Relaxed structures from a DFT study of the Si vacancy on Rh/Si-terminated MnP-type RhSi(010)

They can include metastable forms and reference structures, such as a clean host or a free molecule. Learned potentials proposed many of the starting structures, and made any amorphous part.

A slab (Rh48Si47), relaxed in r2SCAN with the first 32 atoms held:
95
Lattice="11.0889 6.3786 0 0 12.7571 0 0 0 23" pbc="T T F"
Si 1.019 2.826 6.5
Rh 2.784 4.481 6.5
Rh 0.011 5.087 6.5
Rh 5.556 5.087 6.5
Si 3.791 6.741 6.5
Si 9.336 6.741 6.5
Si 1.019 9.205 6.5
Si 6.563 9.205 6.5
Rh 2.784 10.86 6.5
Rh 8.328 10.86 6.5
Rh 0.011 11.465 6.5
Rh 5.556 11.465 6.5
Si 3.791 13.12 6.5
Si 9.336 13.12 6.5
Si 6.563 15.584 6.5
Rh 8.328 17.238 6.5
Rh 2.761 1.897 8.045
Si 4.525 3.552 8.045
Si 1.753 6.016 8.045
Si 7.298 6.016 8.045
Rh 5.533 7.671 8.045
Rh 11.077 7.67 8.045
Rh 2.761 8.276 8.045
Rh 8.305 8.276 8.045
Si 4.525 9.931 8.045
Si 10.07 9.931 8.045
Si 1.753 12.394 8.045
Si 7.298 12.394 8.045
Rh 5.533 14.049 8.045
Rh 11.077 14.049 8.045
Rh 8.305 14.655 8.045
Si 10.07 16.309 8.045
Si 1.021 2.838 9.608
Rh 2.797 4.485 9.59
Rh 0.022 5.086 9.561
Rh 5.572 5.075 9.59
Si 3.795 6.722 9.605
Si 9.347 6.739 9.608
Si 1.03 9.215 9.597
Si 6.566 9.21 9.608
Rh 2.793 10.858 9.58
Rh 8.334 10.857 9.584
Rh 0.023 11.473 9.575
Rh 5.567 11.463 9.584
Si 3.798 13.104 9.604
Si 9.335 13.104 9.605
Si 6.572 15.587 9.608
Rh 8.341 17.238 9.574
Rh 2.749 1.878 11.107
Si 4.516 3.544 11.134
Si 7.308 6.001 11.14
Rh 5.521 7.644 11.106
Rh 11.068 7.673 11.131
Rh 2.753 8.288 11.106
Rh 8.294 8.29 11.115
Si 4.527 9.937 11.136
Si 10.053 9.951 11.124
Si 1.746 12.381 11.134
Si 7.289 12.375 11.149
Rh 5.527 14.029 11.117
Rh 11.067 14.022 11.099
Rh 8.3 14.666 11.12
Si 10.06 16.323 11.125
Si 1.734 6.005 11.203
Rh 2.875 4.453 12.643
Si 1.028 9.215 12.638
Rh 11.074 11.419 12.634
Rh 5.606 5.056 12.744
Si 3.779 6.68 12.702
Si 9.361 6.745 12.719
Si 6.567 9.185 12.72
Si 3.803 13.121 12.728
Si 9.376 13.146 12.733
Si 6.596 15.566 12.729
Si 1.054 2.87 12.751
Rh 2.775 10.881 12.767
Rh 8.303 10.901 12.784
Rh 0.026 11.432 12.763
Rh 5.532 11.409 12.804
Rh 8.354 17.252 12.772
Rh 2.687 8.233 13.996
Rh 2.695 1.883 14.086
Si 4.492 3.434 14.107
Si 7.288 6.153 14.117
Rh 5.445 7.658 14.06
Rh 11.011 7.704 14.073
Rh 8.243 8.264 14.07
Si 4.448 9.748 14.135
Si 10.065 9.835 14.104
Si 1.711 12.531 14.125
Si 7.26 12.521 14.124
Rh 5.46 14.066 14.082
Rh 11.085 14.144 14.051
Rh 8.242 14.625 14.114
Si 10.054 16.155 14.126

A slab (Rh48Si47), relaxed in r2SCAN with the first 32 atoms held:
95
Lattice="11.0889 6.3786 0 0 12.7571 0 0 0 23" pbc="T T F"
Si 1.019 2.826 6.5
Rh 2.784 4.481 6.5
Rh 0.011 5.087 6.5
Rh 5.556 5.087 6.5
Si 3.791 6.741 6.5
Si 9.336 6.741 6.5
Si 1.019 9.205 6.5
Si 6.563 9.205 6.5
Rh 2.784 10.86 6.5
Rh 8.328 10.86 6.5
Rh 0.011 11.465 6.5
Rh 5.556 11.465 6.5
Si 3.791 13.12 6.5
Si 9.336 13.12 6.5
Si 6.563 15.584 6.5
Rh 8.328 17.238 6.5
Rh 2.761 1.897 8.045
Si 4.525 3.552 8.045
Si 1.753 6.016 8.045
Si 7.298 6.016 8.045
Rh 5.533 7.671 8.045
Rh 11.077 7.67 8.045
Rh 2.761 8.276 8.045
Rh 8.305 8.276 8.045
Si 4.525 9.931 8.045
Si 10.07 9.931 8.045
Si 1.753 12.394 8.045
Si 7.298 12.394 8.045
Rh 5.533 14.049 8.045
Rh 11.077 14.049 8.045
Rh 8.305 14.655 8.045
Si 10.07 16.309 8.045
Rh 2.805 4.473 9.547
Rh 0.025 5.072 9.536
Si 1.028 2.834 9.595
Rh 5.574 5.094 9.587
Si 3.818 6.75 9.61
Si 9.345 6.729 9.618
Si 1.019 9.216 9.649
Si 6.557 9.208 9.621
Rh 2.798 10.854 9.592
Rh 8.332 10.861 9.582
Rh 0.029 11.446 9.611
Rh 5.568 11.463 9.598
Si 3.804 13.107 9.608
Si 9.337 13.095 9.574
Si 6.58 15.606 9.607
Rh 8.357 17.248 9.575
Rh 11.056 13.935 11.034
Rh 2.76 1.903 11.083
Si 4.518 3.572 11.145
Si 1.77 5.948 11.079
Si 7.295 5.995 11.139
Rh 5.524 7.672 11.13
Rh 11.071 7.702 11.127
Rh 2.735 8.227 11.087
Rh 8.293 8.292 11.124
Si 10.05 9.931 11.093
Si 7.297 12.413 11.118
Rh 5.535 14.066 11.115
Rh 8.323 14.691 11.093
Si 4.475 9.941 11.153
Si 1.754 12.405 11.15
Si 10.138 16.295 11.28
Rh 2.84 4.458 12.646
Rh 0.004 5.044 12.678
Si 6.575 9.238 12.71
Rh 5.589 11.486 12.732
Rh 0.085 11.598 12.662
Si 9.413 13.167 12.68
Si 6.628 15.592 12.722
Rh 8.355 17.333 12.711
Si 1.063 2.829 12.753
Rh 5.559 5.09 12.776
Si 3.693 6.734 12.788
Si 9.385 6.777 12.753
Rh 8.351 10.937 12.761
Rh 2.813 11.042 12.788
Si 3.778 13.18 12.756
Si 1.051 7.056 13.262
Rh 10.837 15.344 13.398
Rh 5.38 7.736 14.044
Rh 2.564 8.545 14.038
Rh 8.344 14.658 14.032
Rh 2.713 1.954 14.128
Si 4.501 3.477 14.112
Si 7.251 6.191 14.08
Rh 11 7.741 14.133
Rh 8.215 8.297 14.078
Si 10.044 9.844 14.114
Si 4.523 9.876 14.117
Si 7.3 12.625 14.064
Rh 5.475 14.111 14.092
Si 1.758 12.632 14.445
Si 1.14 10.412 14.519

A slab (Rh48Si47), relaxed in r2SCAN with the first 32 atoms held:
95
Lattice="11.0889 6.3786 0 0 12.7571 0 0 0 23" pbc="T T F"
Si 1.019 2.826 6.5
Rh 2.784 4.481 6.5
Rh 0.011 5.087 6.5
Rh 5.556 5.087 6.5
Si 3.791 6.741 6.5
Si 9.336 6.741 6.5
Si 1.019 9.205 6.5
Si 6.563 9.205 6.5
Rh 2.784 10.86 6.5
Rh 8.328 10.86 6.5
Rh 0.011 11.465 6.5
Rh 5.556 11.465 6.5
Si 3.791 13.12 6.5
Si 9.336 13.12 6.5
Si 6.563 15.584 6.5
Rh 8.328 17.238 6.5
Rh 2.761 1.897 8.045
Si 4.525 3.552 8.045
Si 1.753 6.016 8.045
Si 7.298 6.016 8.045
Rh 5.533 7.671 8.045
Rh 11.077 7.67 8.045
Rh 2.761 8.276 8.045
Rh 8.305 8.276 8.045
Si 4.525 9.931 8.045
Si 10.07 9.931 8.045
Si 1.753 12.394 8.045
Si 7.298 12.394 8.045
Rh 5.533 14.049 8.045
Rh 11.077 14.049 8.045
Rh 8.305 14.655 8.045
Si 10.07 16.309 8.045
Si 1.028 2.855 9.569
Rh 2.801 4.494 9.567
Rh 0.026 5.079 9.586
Rh 5.568 5.084 9.585
Si 3.79 6.727 9.615
Si 9.334 6.723 9.595
Si 1.025 9.209 9.604
Si 6.563 9.212 9.611
Rh 2.791 10.862 9.575
Rh 8.333 10.862 9.568
Rh 0.017 11.457 9.567
Rh 5.563 11.463 9.588
Si 3.81 13.094 9.585
Si 9.343 13.111 9.615
Si 6.565 15.592 9.621
Rh 8.335 17.232 9.571
Rh 2.793 1.913 11.084
Si 7.303 5.996 11.144
Rh 5.53 7.646 11.124
Rh 11.082 7.636 11.074
Rh 2.757 8.308 11.114
Rh 8.307 8.301 11.111
Si 1.753 12.354 11.138
Si 7.274 12.38 11.131
Rh 5.527 14.041 11.117
Rh 11.077 14.024 11.122
Rh 8.303 14.659 11.142
Si 10.056 16.335 11.143
Si 4.5 3.625 11.182
Si 4.514 9.954 11.157
Si 10.031 9.968 11.176
Si 1.766 5.968 11.25
Si 1.117 2.833 12.437
Rh 8.287 10.92 12.643
Rh 0.084 5.003 12.693
Si 3.806 6.759 12.718
Si 9.369 6.773 12.708
Si 1.026 9.236 12.659
Si 6.59 9.168 12.732
Si 6.605 15.576 12.726
Rh 5.587 5.071 12.812
Rh 2.738 10.93 12.839
Rh 5.507 11.394 12.835
Rh -0.001 11.471 12.803
Si 3.795 13.142 12.758
Si 9.41 13.099 12.772
Rh 8.346 17.287 12.799
Rh 2.825 4.61 12.967
Rh 11.056 7.961 13.991
Rh 2.687 8.277 14.026
Rh 2.682 2.031 14.127
Si 7.303 6.2 14.145
Rh 5.455 7.683 14.117
Rh 0.006 7.762 14.063
Rh 8.293 8.236 14.072
Si 7.288 12.492 14.095
Si 1.633 12.698 14.072
Rh 5.466 14.062 14.071
Rh 8.244 14.612 14.103
Si 10.039 16.145 14.129
Si 4.582 3.433 14.177
Si 4.453 9.77 14.156
Si 1.001 3.82 14.57

A slab (Rh48Si47), relaxed in r2SCAN with the first 32 atoms held:
95
Lattice="11.0889 6.3786 0 0 12.7571 0 0 0 23" pbc="T T F"
Si 1.019 2.826 6.5
Rh 2.784 4.481 6.5
Rh 0.011 5.087 6.5
Rh 5.556 5.087 6.5
Si 3.791 6.741 6.5
Si 9.336 6.741 6.5
Si 1.019 9.205 6.5
Si 6.563 9.205 6.5
Rh 2.784 10.86 6.5
Rh 8.328 10.86 6.5
Rh 0.011 11.465 6.5
Rh 5.556 11.465 6.5
Si 3.791 13.12 6.5
Si 9.336 13.12 6.5
Si 6.563 15.584 6.5
Rh 8.328 17.238 6.5
Rh 2.761 1.897 8.045
Si 4.525 3.552 8.045
Si 1.753 6.016 8.045
Si 7.298 6.016 8.045
Rh 5.533 7.671 8.045
Rh 11.077 7.67 8.045
Rh 2.761 8.276 8.045
Rh 8.305 8.276 8.045
Si 4.525 9.931 8.045
Si 10.07 9.931 8.045
Si 1.753 12.394 8.045
Si 7.298 12.394 8.045
Rh 5.533 14.049 8.045
Rh 11.077 14.049 8.045
Rh 8.305 14.655 8.045
Si 10.07 16.309 8.045
Rh 0.025 5.086 9.545
Si 1.019 2.841 9.609
Rh 2.803 4.469 9.577
Rh 5.583 5.073 9.596
Si 3.822 6.67 9.564
Si 9.337 6.739 9.624
Si 1.012 9.23 9.591
Si 6.571 9.207 9.617
Rh 2.792 10.876 9.574
Rh 8.334 10.862 9.588
Rh 0.018 11.463 9.596
Rh 5.568 11.47 9.594
Si 3.8 13.115 9.615
Si 9.334 13.106 9.603
Si 6.576 15.586 9.626
Rh 8.35 17.24 9.578
Rh 2.792 8.283 10.942
Rh 2.751 1.886 11.113
Rh 5.519 7.662 11.111
Rh 11.068 7.709 11.143
Rh 8.296 8.29 11.133
Si 4.521 9.939 11.128
Si 10.053 9.97 11.127
Si 7.298 12.407 11.145
Rh 11.081 13.979 11.051
Rh 5.525 14.054 11.139
Rh 8.312 14.683 11.141
Si 4.503 3.574 11.174
Si 1.752 5.988 11.19
Si 7.285 5.981 11.161
Si 1.736 12.385 11.154
Si 10.065 16.346 11.204
Rh 11.055 11.431 12.647
Rh 2.832 4.488 12.69
Si 1.471 8.784 12.697
Si 6.568 9.191 12.71
Rh 0.069 11.577 12.679
Si 3.748 13.125 12.746
Si 1.046 2.872 12.769
Rh 5.547 5.075 12.813
Si 3.646 6.794 12.837
Si 9.373 6.778 12.752
Rh 2.782 10.872 12.761
Rh 8.295 10.918 12.783
Rh 5.529 11.451 12.759
Si 9.388 13.185 12.757
Si 6.598 15.566 12.781
Rh 8.325 17.329 12.766
Rh 10.453 15.422 13.376
Rh 2.668 1.892 14.109
Si 4.448 3.446 14.122
Si 7.266 6.168 14.12
Rh 5.399 7.695 14.087
Rh 10.989 7.745 14.13
Rh 8.211 8.285 14.098
Si 10.028 9.855 14.106
Si 7.21 12.523 14.116
Rh 5.39 14.074 14.123
Si 4.542 9.835 14.154
Rh 8.155 14.538 14.205
Si 1.705 12.53 14.355
Rh 2.71 8.511 14.547
Si 0.96 10.293 14.62

A slab (Rh48Si47), relaxed in r2SCAN with the first 32 atoms held:
95
Lattice="11.0889 6.3786 0 0 12.7571 0 0 0 23" pbc="T T F"
Si 1.019 2.826 6.5
Rh 2.784 4.481 6.5
Rh 0.011 5.087 6.5
Rh 5.556 5.087 6.5
Si 3.791 6.741 6.5
Si 9.336 6.741 6.5
Si 1.019 9.205 6.5
Si 6.563 9.205 6.5
Rh 2.784 10.86 6.5
Rh 8.328 10.86 6.5
Rh 0.011 11.465 6.5
Rh 5.556 11.465 6.5
Si 3.791 13.12 6.5
Si 9.336 13.12 6.5
Si 6.563 15.584 6.5
Rh 8.328 17.238 6.5
Rh 2.761 1.897 8.045
Si 4.525 3.552 8.045
Si 1.753 6.016 8.045
Si 7.298 6.016 8.045
Rh 5.533 7.671 8.045
Rh 11.077 7.67 8.045
Rh 2.761 8.276 8.045
Rh 8.305 8.276 8.045
Si 4.525 9.931 8.045
Si 10.07 9.931 8.045
Si 1.753 12.394 8.045
Si 7.298 12.394 8.045
Rh 5.533 14.049 8.045
Rh 11.077 14.049 8.045
Rh 8.305 14.655 8.045
Si 10.07 16.309 8.045
Rh 0.019 5.09 9.547
Si 1.015 2.852 9.602
Rh 2.8 4.483 9.581
Rh 5.58 5.073 9.59
Si 3.808 6.692 9.585
Si 9.335 6.736 9.618
Si 1.026 9.211 9.583
Si 6.575 9.203 9.61
Rh 2.799 10.863 9.589
Rh 8.332 10.861 9.591
Rh 0.021 11.466 9.579
Rh 5.57 11.469 9.584
Si 3.814 13.118 9.607
Si 9.327 13.11 9.608
Si 6.576 15.582 9.624
Rh 8.346 17.231 9.563
Rh 2.753 1.904 11.087
Rh 5.527 7.643 11.101
Rh 11.064 7.711 11.131
Rh 2.802 8.257 11.084
Rh 8.292 8.284 11.13
Si 4.548 9.933 11.119
Si 10.05 9.968 11.128
Si 1.752 12.434 11.113
Rh 5.532 14.049 11.142
Rh 11.071 13.982 11.061
Si 4.531 3.56 11.16
Si 1.729 5.978 11.206
Si 7.29 5.964 11.161
Si 7.299 12.399 11.158
Rh 8.308 14.676 11.155
Si 10.011 16.358 11.179
Si 1.206 9.235 12.413
Rh 0.085 11.556 12.602
Rh 2.84 4.433 12.657
Si 9.352 6.766 12.738
Si 6.56 9.194 12.713
Rh 2.806 10.962 12.729
Rh 11.05 11.421 12.656
Si 3.75 13.168 12.726
Si 1.035 2.846 12.767
Rh 5.555 5.035 12.826
Si 3.7 6.682 12.785
Rh 8.294 10.908 12.79
Rh 5.533 11.449 12.761
Si 9.369 13.185 12.802
Si 6.619 15.515 12.831
Rh 8.317 17.32 12.789
Rh 10.325 15.429 13.424
Rh 5.39 7.681 14.048
Rh 2.646 1.88 14.134
Si 4.436 3.418 14.127
Si 7.254 6.168 14.135
Rh 10.973 7.707 14.118
Rh 8.205 8.277 14.091
Rh 2.624 8.48 14.084
Si 4.479 9.812 14.144
Si 10.025 9.832 14.107
Si 7.183 12.465 14.144
Rh 5.366 14.045 14.161
Rh 8.11 14.464 14.33
Si 1.686 12.506 14.363
Si 0.907 10.277 14.627

A slab (Rh48Si47), relaxed in r2SCAN with the first 32 atoms held:
95
Lattice="11.0889 6.3786 0 0 12.7571 0 0 0 23" pbc="T T F"
Si 1.019 2.826 6.5
Rh 2.784 4.481 6.5
Rh 0.011 5.087 6.5
Rh 5.556 5.087 6.5
Si 3.791 6.741 6.5
Si 9.336 6.741 6.5
Si 1.019 9.205 6.5
Si 6.563 9.205 6.5
Rh 2.784 10.86 6.5
Rh 8.328 10.86 6.5
Rh 0.011 11.465 6.5
Rh 5.556 11.465 6.5
Si 3.791 13.12 6.5
Si 9.336 13.12 6.5
Si 6.563 15.584 6.5
Rh 8.328 17.238 6.5
Rh 2.761 1.897 8.045
Si 4.525 3.552 8.045
Si 1.753 6.016 8.045
Si 7.298 6.016 8.045
Rh 5.533 7.671 8.045
Rh 11.077 7.67 8.045
Rh 2.761 8.276 8.045
Rh 8.305 8.276 8.045
Si 4.525 9.931 8.045
Si 10.07 9.931 8.045
Si 1.753 12.394 8.045
Si 7.298 12.394 8.045
Rh 5.533 14.049 8.045
Rh 11.077 14.049 8.045
Rh 8.305 14.655 8.045
Si 10.07 16.309 8.045
Si 1.025 2.854 9.603
Rh 2.797 4.487 9.584
Rh 0.023 5.099 9.562
Rh 5.568 5.081 9.595
Si 3.787 6.722 9.615
Si 9.342 6.738 9.601
Si 1.034 9.197 9.601
Si 6.565 9.209 9.605
Rh 2.796 10.848 9.595
Rh 8.337 10.855 9.578
Rh 0.019 11.461 9.596
Rh 5.57 11.46 9.581
Si 3.81 13.105 9.594
Si 9.338 13.104 9.595
Si 6.572 15.587 9.606
Rh 8.335 17.239 9.588
Rh 2.758 1.877 11.088
Si 4.518 3.542 11.131
Si 7.285 6.017 11.13
Rh 5.514 7.657 11.111
Rh 11.067 7.7 11.106
Rh 2.75 8.257 11.139
Rh 8.291 8.299 11.108
Si 4.531 9.933 11.13
Si 10.057 9.958 11.117
Si 1.761 12.426 11.106
Rh 5.536 14.027 11.112
Rh 11.074 14.027 11.148
Rh 8.309 14.655 11.11
Si 10.052 16.293 11.133
Si 1.735 5.987 11.222
Si 7.304 12.371 11.155
Rh 2.864 4.407 12.645
Rh 11.068 11.398 12.636
Rh 0.038 11.512 12.56
Si 9.355 6.758 12.687
Si 1.022 9.181 12.672
Si 6.573 9.204 12.723
Rh 2.796 10.879 12.657
Si 3.79 13.111 12.728
Si 9.411 13.159 12.716
Si 6.596 15.547 12.717
Rh 8.347 17.243 12.732
Si 1.056 2.822 12.766
Rh 5.586 5.044 12.762
Si 3.736 6.654 12.759
Rh 8.314 10.899 12.807
Rh 5.556 11.435 12.773
Rh 5.428 7.672 14.034
Rh 2.722 8.352 14.044
Rh 2.686 1.824 14.108
Si 4.467 3.397 14.097
Si 7.26 6.152 14.095
Rh 10.999 7.66 14.094
Rh 8.236 8.242 14.066
Si 4.471 9.806 14.141
Si 10.057 9.799 14.098
Si 7.295 12.544 14.123
Rh 5.476 14.043 14.082
Rh 8.314 14.674 14.078
Si 1.687 12.443 14.247
Si 9.898 16.375 14.287
Rh 0.961 10.254 14.793

A slab (Rh48Si47), relaxed in r2SCAN with the first 32 atoms held:
95
Lattice="11.0889 6.3786 0 0 12.7571 0 0 0 23" pbc="T T F"
Si 1.019 2.826 6.5
Rh 2.784 4.481 6.5
Rh 0.011 5.087 6.5
Rh 5.556 5.087 6.5
Si 3.791 6.741 6.5
Si 9.336 6.741 6.5
Si 1.019 9.205 6.5
Si 6.563 9.205 6.5
Rh 2.784 10.86 6.5
Rh 8.328 10.86 6.5
Rh 0.011 11.465 6.5
Rh 5.556 11.465 6.5
Si 3.791 13.12 6.5
Si 9.336 13.12 6.5
Si 6.563 15.584 6.5
Rh 8.328 17.238 6.5
Rh 2.761 1.897 8.045
Si 4.525 3.552 8.045
Si 1.753 6.016 8.045
Si 7.298 6.016 8.045
Rh 5.533 7.671 8.045
Rh 11.077 7.67 8.045
Rh 2.761 8.276 8.045
Rh 8.305 8.276 8.045
Si 4.525 9.931 8.045
Si 10.07 9.931 8.045
Si 1.753 12.394 8.045
Si 7.298 12.394 8.045
Rh 5.533 14.049 8.045
Rh 11.077 14.049 8.045
Rh 8.305 14.655 8.045
Si 10.07 16.309 8.045
Si 1.027 2.841 9.606
Rh 2.8 4.492 9.585
Rh 0.028 5.079 9.562
Rh 5.574 5.086 9.595
Si 3.79 6.725 9.605
Si 9.331 6.74 9.615
Si 1.038 9.221 9.577
Si 6.573 9.202 9.608
Rh 2.807 10.865 9.582
Rh 8.34 10.853 9.588
Rh 0.02 11.47 9.595
Rh 5.577 11.461 9.572
Si 3.813 13.115 9.601
Si 9.342 13.097 9.591
Si 6.576 15.602 9.603
Rh 8.341 17.238 9.579
Rh 2.753 1.893 11.102
Si 4.523 3.558 11.136
Rh 5.514 7.653 11.12
Rh 11.056 7.681 11.121
Rh 8.277 8.274 11.126
Si 10.055 9.933 11.12
Si 1.735 12.442 11.095
Si 7.294 12.393 11.134
Rh 11.084 14.012 11.059
Rh 5.533 14.075 11.099
Rh 8.312 14.655 11.112
Si 10.043 16.317 11.133
Si 1.739 5.989 11.227
Si 7.304 5.981 11.169
Rh 2.765 8.283 11.153
Si 4.56 9.927 11.153
Rh 2.833 10.877 12.548
Rh 0.009 5 12.647
Si 1.045 9.212 12.569
Rh 0.046 11.478 12.647
Rh 5.656 11.512 12.624
Rh 2.888 4.432 12.665
Si 3.759 6.668 12.676
Si 9.342 6.75 12.727
Si 3.823 13.091 12.732
Si 9.413 13.113 12.713
Si 1.069 2.83 12.76
Rh 5.602 5.054 12.792
Si 6.484 9.241 12.777
Rh 8.348 10.86 12.751
Si 6.625 15.56 12.758
Rh 8.372 17.251 12.825
Rh 0.123 7.645 13.942
Rh 5.299 7.689 14.041
Si 3.323 8.965 13.993
Rh 2.697 1.824 14.087
Si 4.479 3.38 14.103
Si 7.243 6.154 14.136
Rh 11.015 7.655 14.081
Rh 8.17 8.255 14.082
Si 10.048 9.772 14.078
Si 7.291 12.491 14.1
Rh 5.495 14.034 14.085
Rh 8.309 14.603 14.084
Si 1.772 12.418 14.213
Si 10.155 16.103 14.2
Rh 1.358 10.136 14.728

A slab (Rh48Si47), relaxed in r2SCAN with the first 32 atoms held:
95
Lattice="11.0889 6.3786 0 0 12.7571 0 0 0 23" pbc="T T F"
Si 1.019 2.826 6.5
Rh 2.784 4.481 6.5
Rh 0.011 5.087 6.5
Rh 5.556 5.087 6.5
Si 3.791 6.741 6.5
Si 9.336 6.741 6.5
Si 1.019 9.205 6.5
Si 6.563 9.205 6.5
Rh 2.784 10.86 6.5
Rh 8.328 10.86 6.5
Rh 0.011 11.465 6.5
Rh 5.556 11.465 6.5
Si 3.791 13.12 6.5
Si 9.336 13.12 6.5
Si 6.563 15.584 6.5
Rh 8.328 17.238 6.5
Rh 2.761 1.897 8.045
Si 4.525 3.552 8.045
Si 1.753 6.016 8.045
Si 7.298 6.016 8.045
Rh 5.533 7.671 8.045
Rh 11.077 7.67 8.045
Rh 2.761 8.276 8.045
Rh 8.305 8.276 8.045
Si 4.525 9.931 8.045
Si 10.07 9.931 8.045
Si 1.753 12.394 8.045
Si 7.298 12.394 8.045
Rh 5.533 14.049 8.045
Rh 11.077 14.049 8.045
Rh 8.305 14.655 8.045
Si 10.07 16.309 8.045
Si 1.021 2.847 9.605
Rh 2.798 4.487 9.595
Rh 0.027 5.094 9.558
Rh 5.57 5.08 9.596
Si 3.792 6.717 9.61
Si 9.331 6.738 9.609
Si 1.028 9.221 9.578
Si 6.57 9.202 9.611
Rh 2.8 10.87 9.578
Rh 8.339 10.854 9.588
Rh 0.016 11.462 9.603
Rh 5.574 11.46 9.588
Si 3.818 13.117 9.601
Si 9.336 13.105 9.595
Si 6.574 15.589 9.615
Rh 8.335 17.238 9.592
Rh 2.759 1.89 11.105
Rh 5.509 7.64 11.136
Rh 11.06 7.697 11.119
Rh 2.74 8.314 11.057
Rh 8.285 8.288 11.127
Si 4.536 9.92 11.127
Si 10.061 9.961 11.135
Si 1.75 12.451 11.081
Rh 5.54 14.042 11.124
Rh 11.061 14.018 11.101
Rh 8.311 14.66 11.128
Si 10.05 16.298 11.149
Si 4.534 3.556 11.15
Si 1.714 5.978 11.19
Si 7.293 5.996 11.158
Si 7.311 12.383 11.154
Si 1.091 9.195 12.614
Rh 2.824 10.873 12.621
Rh 0.056 11.513 12.583
Rh 2.852 4.396 12.659
Si 3.816 6.684 12.737
Si 9.347 6.753 12.714
Si 6.556 9.2 12.744
Rh 11.069 11.376 12.727
Rh 5.571 11.459 12.725
Si 3.798 13.132 12.742
Si 9.437 13.144 12.736
Si 1.062 2.791 12.778
Rh 5.596 5.041 12.816
Rh 8.315 10.882 12.792
Si 6.623 15.539 12.752
Rh 8.369 17.248 12.785
Rh 1.68 7.092 13.381
Si 4.375 9.769 14.008
Si 4.454 3.374 14.099
Si 7.246 6.158 14.148
Rh 5.358 7.696 14.088
Rh 10.995 7.652 14.109
Rh 8.219 8.252 14.09
Si 10.051 9.791 14.133
Si 7.302 12.539 14.107
Rh 5.485 14.036 14.106
Rh 8.363 14.665 14.096
Rh 2.672 1.798 14.151
Si 1.693 12.385 14.232
Si 9.981 16.35 14.284
Rh 1.094 10.103 14.72

A slab (Rh48Si47), relaxed in r2SCAN with the first 32 atoms held:
95
Lattice="11.0889 6.3786 0 0 12.7571 0 0 0 23" pbc="T T F"
Si 1.019 2.826 6.5
Rh 2.784 4.481 6.5
Rh 0.011 5.087 6.5
Rh 5.556 5.087 6.5
Si 3.791 6.741 6.5
Si 9.336 6.741 6.5
Si 1.019 9.205 6.5
Si 6.563 9.205 6.5
Rh 2.784 10.86 6.5
Rh 8.328 10.86 6.5
Rh 0.011 11.465 6.5
Rh 5.556 11.465 6.5
Si 3.791 13.12 6.5
Si 9.336 13.12 6.5
Si 6.563 15.584 6.5
Rh 8.328 17.238 6.5
Rh 2.761 1.897 8.045
Si 4.525 3.552 8.045
Si 1.753 6.016 8.045
Si 7.298 6.016 8.045
Rh 5.533 7.671 8.045
Rh 11.077 7.67 8.045
Rh 2.761 8.276 8.045
Rh 8.305 8.276 8.045
Si 4.525 9.931 8.045
Si 10.07 9.931 8.045
Si 1.753 12.394 8.045
Si 7.298 12.394 8.045
Rh 5.533 14.049 8.045
Rh 11.077 14.049 8.045
Rh 8.305 14.655 8.045
Si 10.07 16.309 8.045
Si 1.021 2.838 9.614
Rh 2.794 4.481 9.583
Rh 0.02 5.076 9.566
Rh 5.566 5.086 9.592
Si 3.797 6.73 9.609
Si 9.34 6.742 9.616
Si 1.029 9.221 9.585
Si 6.569 9.202 9.617
Rh 2.801 10.861 9.588
Rh 8.335 10.853 9.581
Rh 0.024 11.468 9.6
Rh 5.568 11.465 9.572
Si 3.805 13.11 9.604
Si 9.342 13.1 9.585
Si 6.568 15.6 9.601
Rh 8.341 17.245 9.572
Rh 2.755 1.878 11.106
Si 4.512 3.554 11.142
Si 7.287 5.997 11.14
Rh 0.005 7.634 11.075
Rh 5.514 7.663 11.118
Rh 11.066 7.696 11.142
Rh 2.756 8.284 11.114
Rh 8.293 8.28 11.142
Si 4.54 9.951 11.148
Si 10.055 9.957 11.144
Si 1.755 12.405 11.127
Si 7.282 12.372 11.13
Rh 5.538 14.042 11.12
Rh 8.31 14.683 11.094
Si 1.749 5.987 11.177
Si 10.043 16.319 11.19
Si 1.032 9.28 12.566
Rh 0.087 11.509 12.636
Si 9.335 13.138 12.627
Rh 2.858 4.442 12.65
Si 6.565 9.201 12.727
Si 3.837 13.142 12.745
Si 6.626 15.587 12.729
Rh 8.352 17.283 12.686
Si 1.047 2.879 12.754
Rh 5.575 5.081 12.757
Si 3.696 6.703 12.773
Si 9.371 6.729 12.764
Rh 2.822 10.901 12.759
Rh 8.331 10.909 12.79
Rh 5.573 11.445 12.805
Rh 11.084 11.526 12.754
Si 0.495 7.163 13.927
Rh 8.378 14.638 14.031
Rh 2.7 1.885 14.084
Si 4.495 3.443 14.105
Si 7.27 6.149 14.103
Rh 5.391 7.688 14.065
Rh 11.011 7.714 14.092
Rh 2.576 8.306 14.065
Rh 8.22 8.264 14.081
Si 4.476 9.812 14.138
Si 10.042 9.827 14.117
Si 1.71 12.522 14.123
Si 7.301 12.586 14.132
Rh 5.507 14.097 14.093
Rh 10.758 15.627 14.36
